Relaxed surfaces of CuBCd2Se4 (I-42m)

Miller indices refer to the conventional cell with roughly a = 5.5 Å, c = 11.6 Å. A slab's termination, or an adsorbate's site, needn't be the most stable one. Unless it was free, the lattice is the bulk crystal's, which may come from another functional.

A (001) slab (3 B, 6 Cd, 3 Cu and 12 Se atoms), relaxed in r2SCAN+rVV10:
24
Lattice="5.5845 0 0 0 5.5845 0 0 0 31.4197" pbc="T T F"
Cd 0 2.792 8.346
Se 3.696 1.345 8.787
Se 1.889 4.239 8.787
Cu 0 0 9.881
B 2.792 2.792 10.029
Se 1.495 1.598 11.171
Se 4.089 3.987 11.171
Cd 2.792 0 12.798
Cd 0 2.792 12.945
Se 4.324 1.217 14.572
Se 1.261 4.368 14.572
B 0 0 15.71
Cu 2.792 2.792 15.71
Se 1.261 1.217 16.847
Se 4.324 4.368 16.847
Cd 0 2.792 18.474
Cd 2.792 0 18.622
Se 4.089 1.598 20.249
Se 1.495 3.987 20.249
B 2.792 2.792 21.391
Cu 0 0 21.539
Se 1.889 1.345 22.632
Se 3.696 4.239 22.632
Cd 0 2.792 23.074

A (102) slab (6 B, 12 Cd, 6 Cu and 24 Se atoms), relaxed in r2SCAN+rVV10:
48
Lattice="5.5845 0 0 0 15.9308 0 0 0 24.9556" pbc="T T F"
Se 4.366 1.934 7.001
Se 4.509 9.658 7.316
Se 4.155 6.455 7.472
Se 3.76 14.091 7.656
Cu 5.251 0.015 8.04
Cd 5.22 4.123 7.956
Cd 5.263 12.08 8.046
B 5.239 7.972 8.077
Cd 3.081 1.919 9.234
Se 1.272 7.823 9.195
Cd 2.767 9.977 9.318
Se 1.58 15.704 9.448
Cu 2.946 5.802 9.509
B 2.819 14.032 9.468
Se 1.632 12.295 9.67
Se 1.392 3.993 9.869
Se 4.098 13.968 11.142
Se 4.527 5.75 11.386
Cd 0.039 0.156 11.537
B 0.119 4.019 11.538
Cu 0.005 12.006 11.474
Se 4.355 2.43 11.554
Cd 0.106 8.096 11.585
Se 4.056 10.113 11.665
Se 1.264 3.995 13.29
Cd 2.898 6.012 13.371
B 2.911 10.089 13.417
Se 1.563 11.678 13.401
Cd 2.832 13.953 13.418
Cu 2.798 2.103 13.482
Se 1.735 8.358 13.57
Se 1.305 0.14 13.814
Se 4.184 10.115 15.087
Se 4.424 1.813 15.285
Cu 0.154 8.306 15.446
B 0.027 0.076 15.487
Se 4.372 14.335 15.507
Cd 5.56 4.131 15.638
Cd 0.289 12.189 15.721
Se 4.065 6.285 15.761
Cd 2.471 2.029 16.91
B 2.447 6.136 16.879
Cu 2.459 14.093 16.916
Cd 2.427 9.985 16.999
Se 0.968 0.017 17.299
Se 1.363 7.653 17.484
Se 1.716 4.45 17.639
Se 1.574 12.174 17.955

A (101) slab (6 B, 12 Cd, 6 Cu and 24 Se atoms), relaxed in r2SCAN+rVV10:
48
Lattice="5.5845 0 0 0 12.6582 0 0 0 29.4149" pbc="T T F"
Se 0.762 4.542 7.816
Se 3.771 10.865 7.941
Cu 0.004 12.16 8.257
Cd 2.603 3.136 8.694
Se 4.353 6.683 8.936
Cd 5.38 9.028 8.859
Se 1.844 0.503 9.093
B 0.007 5.144 9.591
B 2.89 11.445 9.724
Se 4.365 3.597 10.441
Se 1.637 9.913 10.416
Cd 0.057 1.357 10.859
Cd 2.885 7.617 10.877
Se 1.282 5.594 11.218
Se 4.15 11.905 11.319
Cu 2.782 3.885 12.269
Cu 0.038 10.17 12.283
Se 1.254 2.167 13.083
Se 4.065 8.465 13.082
Cd 2.831 0.105 13.423
Cd 0.065 6.383 13.382
Se 4.379 4.222 14.147
Se 1.611 10.547 14.125
B 0.034 2.645 14.715
B 2.826 8.951 14.7
Se 4.403 1.049 15.29
Se 1.587 7.375 15.268
Cd 2.857 5.214 16.033
Cd 0.039 11.491 15.992
Se 1.273 3.131 16.333
Se 4.046 9.429 16.332
Cu 2.831 1.426 17.132
Cu 5.575 7.711 17.146
Se 1.358 12.349 18.096
Se 4.074 6.003 18.197
Cd 0.093 3.979 18.538
Cd 2.85 10.239 18.556
Se 4.429 1.684 18.999
Se 1.573 8 18.974
B 0.098 0.151 19.691
B 2.799 6.452 19.824
Se 4.637 11.093 20.322
Se 1.561 4.913 20.479
Cd 2.588 2.569 20.556
Cd 5.395 8.46 20.721
Cu 2.796 12.094 21.158
Se 0.979 0.731 21.474
Se 3.554 7.054 21.599
